Relaxed structures from a DFT study of an O vacancy near the interface of amorphous HfO2 on amorphous In3GaZn2O8

They can include metastable forms and reference structures, such as a clean host or a free molecule. Learned potentials proposed many of the starting structures, and made any amorphous part.

A periodic cell (Ga10Hf40In30O159Zn20), relaxed in r2SCAN:
259
Lattice="11 0 0 0 11 0 0 0 26.6804" pbc="T T T"
O 4.365 5.746 0.321
In 1.738 9.259 0.283
O 5.079 0.015 0.534
O 3.493 8.263 0.728
Ga 0.836 4.088 0.76
O 10.521 5.405 0.922
In 9.626 1.836 0.959
Zn 5.081 1.882 1.103
O 0.419 7.785 1.136
O 7.013 5.302 1.43
Zn 6.917 7.398 1.432
O 7.431 9.66 1.483
O 8.865 7.347 1.579
In 9.635 9.388 1.809
O 0.594 2.616 1.925
O 0.724 10.201 1.935
In 1.881 0.952 2.033
O 1.956 5.05 1.995
In 4.871 9.507 1.974
In 3.677 6.502 2.109
Zn 7.24 0.405 2.313
In 8.896 5.271 2.338
O 3.582 2.156 2.433
Ga 0.75 6.458 2.418
O 9.258 0.403 2.485
O 6.445 2.266 2.514
Zn 5.958 4.114 2.48
O 9.155 3.203 2.751
O 5.399 7.607 2.767
O 3.146 10.405 2.964
Zn 3.041 3.799 3.305
O 2.141 7.334 3.3
O 4.615 5.016 3.467
O 5.803 10.698 3.557
O 10.525 5.912 3.675
Zn 4.272 0.861 3.84
In 1.571 9.235 3.753
O 10.289 9.074 3.905
Zn 7.786 2.427 3.962
In 0.005 3.39 3.982
O 7.903 5.616 4.23
O 0.722 1.27 4.255
In 9.981 0.114 4.53
In 5.782 6.569 4.672
In 9.259 7.364 4.694
O 1.873 3.906 4.811
O 8.039 0.679 4.926
O 7.299 8.081 4.879
In 6.661 9.931 5.335
O 3.537 1.34 5.497
O 9.797 3.637 5.636
O 7.066 3.08 5.655
O 3.865 6.877 5.716
Ga 8.096 4.638 5.844
O 1.888 9.201 5.811
In 1.573 1.238 6.23
In 2.621 5.235 6.239
O 6.327 5.472 6.352
O 4.769 9.684 6.357
O 10.726 0.042 6.525
O 9.919 7.95 6.565
Ga 3.404 8.421 6.594
Zn 5.507 3.559 6.849
Ga 4.29 0.397 6.915
In 7.661 1.427 6.939
Zn 0.348 9.169 6.998
O 7.526 10.351 7.186
O 5.605 1.558 7.404
O 8.831 5.333 7.424
O 3.83 4.178 7.499
O 1.002 5.537 7.451
In 10.564 3.975 7.679
O 2.74 0.319 7.873
O 0.874 2.291 7.918
Ga 9.162 7.068 7.95
O 9.102 2.303 8.079
Zn 6.457 5.996 8.166
O 2.939 8.048 8.375
In 10.325 0.54 8.569
O 7.551 7.546 8.741
O 6.373 4.012 8.783
O 0.555 9.715 8.888
Zn 1.411 6.694 8.98
In 7.077 9.671 9.079
O 10.422 7.011 9.304
Zn 5.481 1.332 9.427
Zn 2.109 1.998 9.386
In 4.356 4.404 9.548
In 2.676 9.888 9.477
O 5.054 10.409 9.51
O 9.1 9.997 9.701
O 7.342 1.162 9.751
In 8.036 3.291 9.787
O 10.025 4.232 9.803
O 5.327 6.352 9.766
O 4.006 2.405 9.897
O 2.655 5.592 10.169
Ga 10.554 8.754 10.304
O 10.455 1.207 10.504
O 2.299 0.484 10.749
In 3.72 7.284 10.709
Ga 9.764 5.88 10.795
O 1.342 7.921 10.843
In 6.979 7.042 11.042
O 1.644 2.985 11.154
O 7.957 5.216 11.185
O 6.685 9.087 11.15
In 8.601 0.496 11.297
O 9.126 7.604 11.346
O 3.624 9.168 11.354
Ga 5.195 10.132 11.522
In 10.618 3.014 11.636
Zn 0.75 0.322 11.839
O 8.52 2.651 11.803
In 3.544 1.904 11.951
O 10.701 9.685 12.019
O 4.031 4.056 12.079
In 2.025 4.816 12.06
O 5.436 0.888 12.232
O 10.857 5.228 12.168
O 5.221 6.757 12.481
Zn 8.059 4.173 12.922
In 1.46 8.539 12.917
O 10.755 1.409 13.144
In 9.122 8.73 13.125
O 8.073 10.671 13.107
Ga 5.011 5.071 13.209
O 2.218 6.446 13.473
O 2.592 1.01 13.589
O 5.117 9.807 13.595
O 6.395 4.072 13.813
O 1.159 3.815 13.876
O 10.731 7.562 13.943
Zn 5.753 8.014 13.948
O 7.627 7.648 14.029
Hf 6.263 0.349 14.212
Zn 3.073 10.155 14.199
Hf 0.052 5.612 14.329
O 9.246 4.595 14.385
Zn 9.66 0.624 14.656
Hf 1.103 1.969 14.652
O 4.292 5.172 14.967
O 5.159 1.885 15.128
Hf 3.064 6.73 15.302
O 0.343 10.811 15.36
O 7.957 0.406 15.461
Zn 8.245 6.706 15.545
O 4.745 7.888 15.642
O 10.343 2.342 15.666
Hf 5.78 3.833 15.789
O 1.522 5.561 15.926
O 5.66 10.652 16.106
O 2.372 2.256 16.226
O 10.015 5.989 16.198
O 2.953 10.571 16.2
O 7.476 2.824 16.401
Hf 9.263 3.866 16.375
O 6.886 5.45 16.358
Hf 4.188 1.09 16.792
Hf 1.159 9.751 16.801
O 2.111 7.839 16.855
O 7.568 7.939 17.052
Hf 5.712 8.884 17.142
O 4.519 3.425 17.324
Hf 7.765 0.958 17.354
O 10.644 8.282 17.472
O 0.081 4.085 17.585
Hf 0.565 6.41 17.581
O 9.46 10.709 17.723
Hf 1.996 3.336 17.854
O 5.861 1.275 18.247
O 8.636 4.698 18.167
O 9.189 2.1 18.311
Hf 7.068 5.999 18.319
O 5.225 7.388 18.438
Hf 8.932 8.834 18.404
O 4.441 9.92 18.515
O 7.151 10.059 18.493
O 1.218 10.699 18.561
O 3.295 1.86 18.653
O 2.152 5.188 18.711
O 0.85 2.186 19.148
Hf 10.419 0.611 19.299
O 5.972 4.761 19.284
Hf 5.161 2.982 19.397
Hf 10.041 3.717 19.424
O 10.688 5.93 19.486
O 8.287 7.188 19.506
Hf 3.727 8.223 19.58
O 1.606 7.8 19.752
Hf 5.888 10.787 20.011
Hf 2.442 0.735 20.133
O 9.961 9.494 20.064
O 6.777 2.342 20.44
Hf 1.544 5.82 20.611
O 4.464 1.068 20.725
O 8.663 4.542 20.698
O 3.675 6.542 20.686
O 9.761 2.011 20.754
O 2.71 9.806 20.837
O 5.07 9.077 20.946
O 0.578 0.238 21.059
O 4.315 3.701 21.15
O 0.439 4.056 21.057
Hf 9.305 6.368 21.136
Hf 0.701 9.111 21.209
O 7.309 10.649 21.366
O 2.266 1.99 21.749
Hf 7.479 3.418 21.909
O 0.126 7.03 21.851
Hf 0.274 2.21 22.114
O 8.033 7.633 22.083
Hf 4.426 5.494 22.256
O 6.447 5.175 22.384
O 2.261 5.643 22.525
Hf 4.135 2.173 22.663
Hf 3.889 9.185 22.675
Hf 8.223 9.542 22.656
O 10.236 9.405 22.825
O 1.965 8.583 22.859
O 4.193 0.082 23.148
O 8.927 5.428 23.071
O 6.192 2.351 23.224
O 8.892 2.648 23.26
O 4.808 7.397 23.284
O 4.036 4.057 23.641
O 0.593 0.705 23.75
O 0.429 3.287 23.846
Hf 7.3 6.588 23.794
Hf 1.362 6.861 23.821
O 8.625 10.943 24.243
O 7.308 8.655 24.265
O 3.212 1.868 24.591
Hf 9.711 4.245 24.555
Hf 7.527 1.719 24.671
Hf 10.514 10.261 24.709
O 6.14 0.202 24.932
O 10.958 5.92 24.928
O 3.767 9.23 24.879
O 5.78 5.805 24.985
O 2.823 6.313 25.045
Hf 4.135 0.16 25.299
Hf 1.167 1.909 25.293
O 0.595 8.516 25.26
O 8.037 3.519 25.489
O 8.437 6.242 25.489
Hf 3.858 4.311 25.611
Hf 4.51 7.386 25.591
Hf 7.295 9.906 26.085
O 10.853 0.571 26.229
O 10.591 3.136 26.215
O 9.297 9.16 26.225
O 2.167 3.528 26.298
Zn 6.755 4.694 26.308
O 5.296 3.141 26.356
Hf 10.053 7.128 26.361
O 2.394 0.323 26.537
O 7.942 0.97 26.632
O 6.063 8.294 26.558

A periodic cell (Ga10Hf40In30O159Zn20, charge +1, net moment 1 μB), relaxed in r2SCAN:
259
Lattice="11 0 0 0 11 0 0 0 26.6804" pbc="T T T"
O 4.354 5.735 0.327
In 1.734 9.254 0.29
O 5.07 0.011 0.544
O 3.486 8.254 0.736
Ga 0.833 4.082 0.763
O 10.517 5.397 0.924
In 9.624 1.83 0.961
Zn 5.059 1.883 1.095
O 0.417 7.777 1.142
O 6.996 5.298 1.433
Zn 6.913 7.398 1.437
O 7.431 9.643 1.48
O 8.862 7.338 1.592
In 9.631 9.384 1.811
O 0.574 2.615 1.926
O 0.718 10.194 1.943
In 1.865 0.95 2.043
O 1.944 5.035 2.016
In 4.858 9.499 1.981
In 3.667 6.49 2.114
Zn 7.225 0.404 2.269
In 8.881 5.262 2.331
O 3.561 2.163 2.421
Ga 0.742 6.451 2.423
O 9.242 0.399 2.49
O 6.411 2.258 2.525
Zn 5.938 4.111 2.481
O 9.131 3.197 2.758
O 5.39 7.599 2.773
O 3.139 10.405 2.976
Zn 3.023 3.788 3.329
O 2.134 7.32 3.314
O 4.596 5.009 3.483
O 5.808 10.692 3.552
O 10.52 5.888 3.679
Zn 4.292 0.876 3.806
In 1.571 9.226 3.761
O 10.288 9.072 3.911
Zn 7.762 2.401 3.959
In 10.978 3.413 3.973
O 0.704 1.288 4.242
O 7.893 5.618 4.227
In 9.977 0.117 4.526
In 5.774 6.566 4.669
In 9.249 7.361 4.681
O 8.036 0.67 4.949
O 1.854 3.867 4.853
O 7.288 8.072 4.908
In 6.66 9.931 5.335
O 3.535 1.39 5.449
O 9.786 3.649 5.647
O 7.054 3.07 5.656
O 3.868 6.874 5.747
Ga 8.079 4.633 5.834
O 1.883 9.169 5.825
In 1.564 1.35 6.196
In 2.613 5.238 6.242
O 6.305 5.456 6.346
O 4.754 9.708 6.348
O 10.735 0.08 6.521
O 9.898 7.973 6.553
Ga 3.412 8.429 6.595
Zn 5.487 3.559 6.833
Ga 4.264 0.43 6.851
In 7.645 1.427 6.948
Zn 0.325 9.197 6.975
O 7.49 10.354 7.211
O 5.584 1.555 7.409
O 8.795 5.353 7.42
O 0.988 5.565 7.447
O 3.809 4.164 7.504
In 10.538 4.008 7.673
O 2.722 0.387 7.826
O 0.855 2.335 7.924
Ga 9.116 7.101 7.924
O 9.079 2.314 8.097
Zn 6.481 5.995 8.151
O 2.988 8.093 8.415
In 10.337 0.572 8.559
O 7.524 7.575 8.747
O 6.372 4.013 8.778
O 0.547 9.733 8.877
Zn 1.344 6.669 8.997
In 7.049 9.698 9.106
O 10.353 7.027 9.288
Zn 5.439 1.306 9.411
Zn 2.104 2.065 9.378
In 2.658 9.98 9.422
In 4.37 4.411 9.542
O 4.942 10.388 9.575
O 7.297 1.126 9.746
O 9.092 10.011 9.723
In 8.027 3.304 9.778
O 10.028 4.256 9.805
O 5.356 6.346 9.759
O 4.004 2.421 9.9
O 2.68 5.614 10.146
Ga 10.519 8.77 10.275
O 10.453 1.219 10.502
In 3.734 7.375 10.479
O 2.297 0.522 10.738
Ga 9.764 5.91 10.798
O 1.275 7.844 10.756
In 6.986 7.058 11.062
O 6.607 9.091 11.141
O 1.654 3.029 11.158
O 7.978 5.237 11.195
In 8.584 0.521 11.286
O 9.132 7.643 11.378
O 3.5 9.127 11.467
In 10.623 3.045 11.604
Ga 5.112 10.116 11.559
Zn 0.755 0.37 11.842
O 8.517 2.663 11.776
In 3.552 1.94 11.944
In 2.055 4.88 12.041
O 10.791 9.683 12.023
O 4.037 4.079 12.085
O 10.891 5.272 12.167
O 5.405 0.871 12.257
O 5.316 6.751 12.504
In 1.476 8.471 12.756
Zn 8.079 4.177 12.921
O 10.763 1.459 13.144
O 8.09 10.668 13.089
Ga 5.06 5.073 13.2
In 9.184 8.761 13.162
O 2.308 6.559 13.498
O 2.563 0.999 13.551
O 5.097 9.796 13.616
O 6.416 4.032 13.803
O 1.22 3.873 13.87
O 10.82 7.593 13.944
Zn 5.787 7.998 13.963
O 7.678 7.714 14.082
Hf 6.294 0.344 14.223
Hf 0.06 5.623 14.34
Zn 3.228 10.304 14.262
O 9.289 4.57 14.374
Hf 1.118 2.035 14.632
Zn 9.703 0.613 14.668
O 4.319 5.129 14.961
O 5.17 1.86 15.124
O 0.36 10.719 15.3
Hf 3.108 6.668 15.351
O 7.988 0.396 15.453
Zn 8.251 6.72 15.576
O 4.743 7.889 15.638
O 10.389 2.325 15.676
Hf 5.809 3.808 15.784
O 1.525 5.537 15.931
O 5.68 10.642 16.101
O 2.384 2.24 16.219
O 10.022 5.989 16.189
O 2.962 10.552 16.194
O 6.9 5.438 16.348
O 7.505 2.803 16.383
Hf 9.281 3.855 16.381
Hf 4.211 1.088 16.817
O 2.107 7.836 16.829
Hf 1.143 9.727 16.809
O 7.565 7.924 17.074
Hf 5.717 8.879 17.157
O 4.543 3.387 17.31
Hf 7.784 0.94 17.355
O 10.646 8.267 17.481
O 0.083 4.079 17.584
Hf 0.57 6.397 17.596
O 9.48 10.694 17.713
Hf 1.995 3.32 17.856
O 5.878 1.265 18.248
O 8.643 4.689 18.155
O 9.198 2.089 18.304
Hf 7.076 5.988 18.321
O 5.213 7.376 18.428
Hf 8.936 8.825 18.421
O 4.449 9.919 18.512
O 7.162 10.052 18.494
O 1.226 10.698 18.553
O 3.302 1.851 18.656
O 2.158 5.175 18.701
O 0.855 2.18 19.146
Hf 10.429 0.6 19.303
O 5.968 4.754 19.27
Hf 5.171 2.974 19.408
Hf 10.045 3.708 19.433
O 10.691 5.917 19.483
O 8.291 7.174 19.513
Hf 3.73 8.216 19.589
O 1.61 7.788 19.739
Hf 5.897 10.782 20.023
Hf 2.45 0.725 20.141
O 9.967 9.492 20.065
O 6.782 2.339 20.447
Hf 1.548 5.81 20.616
O 4.471 1.058 20.728
O 8.658 4.531 20.689
O 3.676 6.534 20.685
O 9.771 2.002 20.752
O 2.713 9.793 20.835
O 5.075 9.072 20.948
O 0.586 0.227 21.058
O 0.442 4.049 21.056
Hf 9.305 6.353 21.148
O 4.318 3.693 21.151
Hf 0.706 9.099 21.216
O 7.322 10.642 21.367
O 2.269 1.982 21.751
O 0.131 7.022 21.844
Hf 7.484 3.415 21.923
Hf 0.278 2.198 22.123
O 8.039 7.622 22.089
Hf 4.426 5.487 22.262
O 6.446 5.167 22.386
O 2.26 5.637 22.526
Hf 4.138 2.166 22.671
Hf 3.892 9.176 22.684
Hf 8.227 9.532 22.663
O 10.239 9.398 22.826
O 1.968 8.573 22.859
O 8.921 5.407 23.069
O 4.193 0.075 23.152
O 6.194 2.343 23.229
O 8.894 2.635 23.266
O 4.81 7.388 23.285
O 4.034 4.048 23.642
O 0.593 0.698 23.752
O 0.433 3.28 23.847
Hf 7.296 6.578 23.8
Hf 1.362 6.854 23.827
O 7.307 8.644 24.267
O 8.623 10.931 24.253
O 3.213 1.862 24.597
Hf 9.713 4.232 24.561
Hf 7.524 1.71 24.68
Hf 10.515 10.252 24.715
O 6.137 0.192 24.941
O 10.955 5.912 24.927
O 3.765 9.22 24.882
O 5.774 5.796 24.989
O 2.822 6.302 25.045
Hf 4.132 0.151 25.306
Hf 1.168 1.9 25.299
O 0.597 8.506 25.264
O 8.037 3.509 25.494
O 8.436 6.233 25.49
Hf 3.855 4.3 25.613
Hf 4.505 7.376 25.599
Hf 7.295 9.889 26.083
O 10.85 0.562 26.233
O 10.59 3.127 26.214
O 9.298 9.148 26.228
O 5.298 3.133 26.349
O 2.164 3.52 26.305
Zn 6.753 4.684 26.311
Hf 10.052 7.119 26.364
O 2.388 0.315 26.54
O 7.933 0.96 26.647
O 6.059 8.284 26.558

A periodic cell (Ga10Hf40In30O159Zn20, charge +2), relaxed in r2SCAN:
259
Lattice="11 0 0 0 11 0 0 0 26.6804" pbc="T T T"
O 4.335 5.717 0.335
In 1.728 9.245 0.291
O 5.051 0.011 0.555
O 3.476 8.24 0.742
Ga 0.826 4.077 0.764
O 10.505 5.385 0.921
In 9.612 1.828 0.959
Zn 5.021 1.888 1.089
O 0.414 7.764 1.145
O 6.969 5.295 1.429
Zn 6.903 7.395 1.434
O 7.423 9.622 1.469
O 8.855 7.328 1.595
In 9.613 9.384 1.804
O 0.543 2.618 1.922
O 0.699 10.19 1.932
O 1.923 5.019 2.04
In 4.839 9.492 1.982
In 1.835 0.951 2.054
In 3.645 6.479 2.118
Zn 7.199 0.412 2.201
In 8.855 5.255 2.316
O 3.525 2.171 2.4
Ga 0.725 6.442 2.429
O 9.214 0.399 2.486
O 6.363 2.257 2.532
Zn 5.905 4.116 2.48
O 9.091 3.192 2.75
O 5.375 7.591 2.765
O 3.125 10.407 2.972
O 2.114 7.309 3.33
Zn 2.998 3.771 3.352
O 4.563 5.004 3.498
O 5.809 10.693 3.525
O 10.501 5.868 3.678
In 1.549 9.225 3.737
Zn 4.306 0.891 3.761
In 10.938 3.435 3.945
O 10.268 9.082 3.898
Zn 7.721 2.385 3.951
O 0.689 1.302 4.2
O 7.868 5.632 4.209
In 9.96 0.137 4.505
In 5.76 6.579 4.652
In 9.227 7.369 4.653
O 1.818 3.822 4.892
O 7.269 8.08 4.923
O 8.019 0.679 4.966
In 6.653 9.949 5.316
O 3.539 1.472 5.382
O 7.02 3.08 5.649
O 9.753 3.654 5.629
O 3.858 6.906 5.735
Ga 8.045 4.643 5.809
O 1.857 9.2 5.798
In 1.556 1.492 6.133
In 2.602 5.272 6.203
O 6.272 5.47 6.332
O 4.725 9.767 6.303
O 10.725 0.16 6.49
O 9.868 8.029 6.515
Ga 3.398 8.48 6.537
Ga 4.237 0.495 6.773
Zn 5.452 3.587 6.817
Zn 0.284 9.269 6.916
In 7.606 1.447 6.956
O 7.423 10.378 7.223
O 5.543 1.587 7.417
O 8.774 5.4 7.373
O 0.964 5.613 7.389
O 3.774 4.198 7.491
In 10.505 4.066 7.629
O 2.7 0.497 7.764
O 0.824 2.401 7.908
Ga 9.071 7.153 7.87
O 9.037 2.368 8.095
Zn 6.447 6.063 8.117
O 2.979 8.188 8.364
In 10.336 0.661 8.516
O 7.497 7.617 8.726
O 6.347 4.096 8.764
O 0.507 9.816 8.823
Zn 1.302 6.699 8.924
In 6.999 9.723 9.112
O 10.305 7.087 9.235
Zn 2.103 2.152 9.341
In 2.6 10.089 9.329
Zn 5.356 1.265 9.399
In 4.361 4.482 9.517
O 7.223 1.169 9.717
In 7.988 3.372 9.747
O 5.333 6.43 9.749
O 9.059 10.078 9.7
O 4.81 10.362 9.665
O 10.011 4.326 9.767
O 3.995 2.486 9.87
O 2.688 5.704 10.098
Ga 10.472 8.843 10.194
In 3.713 7.525 10.343
O 10.436 1.265 10.483
O 1.272 7.897 10.574
O 2.296 0.577 10.713
Ga 9.752 5.986 10.755
O 1.638 3.103 11.131
In 6.97 7.095 11.066
O 6.547 9.11 11.109
In 8.537 0.593 11.225
O 7.991 5.298 11.19
O 9.148 7.732 11.348
In 10.603 3.119 11.516
O 8.512 2.724 11.727
O 3.412 9.075 11.687
Ga 5.051 10.089 11.686
Zn 0.746 0.466 11.811
In 3.586 1.991 11.897
In 2.064 4.975 11.963
O 10.89 9.72 11.99
O 4.017 4.132 12.073
O 10.914 5.4 12.122
O 5.359 0.88 12.279
O 5.416 6.73 12.556
In 1.443 8.382 12.558
Zn 8.077 4.222 12.905
O 8.153 10.721 13.028
In 9.205 8.836 13.133
O 10.797 1.558 13.155
Ga 5.081 5.067 13.203
O 2.453 1.196 13.482
O 2.39 6.74 13.519
O 5.34 9.765 13.622
O 6.416 3.974 13.778
O 1.277 4.107 13.812
O 10.874 7.695 13.912
Zn 5.864 7.97 13.998
O 7.772 7.714 14.076
Hf 6.355 0.328 14.222
O 9.33 4.569 14.338
Hf 0.028 5.732 14.329
Hf 1.097 2.345 14.578
Zn 9.833 0.607 14.651
Zn 2.538 10.799 14.655
O 4.33 5.106 14.97
O 5.153 1.822 15.126
O 0.568 10.505 15.202
O 8.123 0.295 15.419
Hf 3.152 6.663 15.377
Zn 8.253 6.734 15.589
O 10.412 2.318 15.664
O 4.774 7.885 15.658
Hf 5.826 3.751 15.763
O 1.499 5.588 15.889
O 2.353 2.235 16.179
O 10.009 5.989 16.186
O 5.829 10.685 16.182
O 7.529 2.724 16.328
O 6.959 5.372 16.325
Hf 9.258 3.856 16.364
O 3.025 10.504 16.408
Hf 4.314 1.074 16.882
O 2.148 7.821 16.892
Hf 1.109 9.609 16.945
O 7.568 7.9 17.088
Hf 5.73 8.869 17.167
Hf 7.828 0.848 17.315
O 4.58 3.313 17.304
O 10.662 8.189 17.527
O 0.086 4.046 17.557
Hf 0.579 6.319 17.618
O 9.592 10.619 17.669
Hf 1.999 3.248 17.871
O 8.648 4.635 18.146
O 5.932 1.246 18.295
O 9.194 2.011 18.311
Hf 7.084 5.96 18.311
O 5.246 7.352 18.436
Hf 8.941 8.786 18.453
O 7.237 10.044 18.523
O 4.52 9.893 18.552
O 1.242 10.622 18.639
O 3.315 1.81 18.671
O 2.159 5.122 18.68
O 0.851 2.123 19.133
Hf 10.43 0.552 19.336
O 5.968 4.737 19.25
Hf 5.198 2.955 19.442
Hf 10.045 3.655 19.432
O 10.697 5.864 19.485
O 8.305 7.124 19.512
Hf 3.767 8.183 19.618
O 1.632 7.754 19.755
Hf 5.928 10.767 20.05
O 9.961 9.465 20.086
Hf 2.469 0.69 20.174
O 6.792 2.346 20.494
Hf 1.56 5.771 20.622
O 4.491 1.031 20.747
O 8.666 4.49 20.676
O 3.692 6.485 20.672
O 9.784 1.968 20.76
O 2.739 9.761 20.854
O 0.456 4.006 21.043
O 5.101 9.044 20.977
O 0.597 0.195 21.087
O 4.316 3.674 21.158
Hf 9.313 6.308 21.16
Hf 0.723 9.067 21.23
O 7.355 10.63 21.383
O 2.278 1.958 21.763
O 0.137 6.985 21.84
Hf 7.505 3.416 21.967
Hf 0.285 2.168 22.144
O 8.059 7.589 22.093
Hf 4.426 5.471 22.278
O 6.443 5.157 22.389
O 2.262 5.618 22.526
Hf 4.149 2.152 22.689
Hf 3.899 9.162 22.705
Hf 8.245 9.501 22.67
O 10.255 9.368 22.837
O 1.971 8.549 22.865
O 8.904 5.349 23.06
O 4.193 0.062 23.166
O 6.2 2.334 23.252
O 8.911 2.599 23.287
O 4.803 7.367 23.295
O 4.033 4.032 23.647
O 0.6 0.679 23.764
Hf 7.292 6.556 23.809
Hf 1.36 6.832 23.834
O 0.445 3.266 23.851
O 7.308 8.617 24.263
O 8.624 10.9 24.265
O 3.22 1.854 24.612
Hf 9.718 4.206 24.574
Hf 7.526 1.683 24.694
Hf 10.52 10.234 24.724
O 6.136 0.167 24.948
O 10.948 5.895 24.924
O 3.76 9.204 24.892
O 5.769 5.778 24.996
O 2.816 6.275 25.045
Hf 4.128 0.136 25.318
Hf 1.17 1.882 25.313
O 0.599 8.485 25.268
O 8.039 3.486 25.505
O 8.439 6.212 25.485
Hf 3.847 4.281 25.618
Hf 4.495 7.355 25.608
Hf 7.296 9.858 26.072
O 10.836 0.551 26.239
O 10.59 3.113 26.212
O 9.3 9.128 26.228
O 5.299 3.121 26.344
O 2.16 3.505 26.318
Zn 6.747 4.659 26.312
Hf 10.052 7.105 26.366
O 2.374 0.302 26.535
O 6.051 8.268 26.548
O 7.918 0.942 26.665
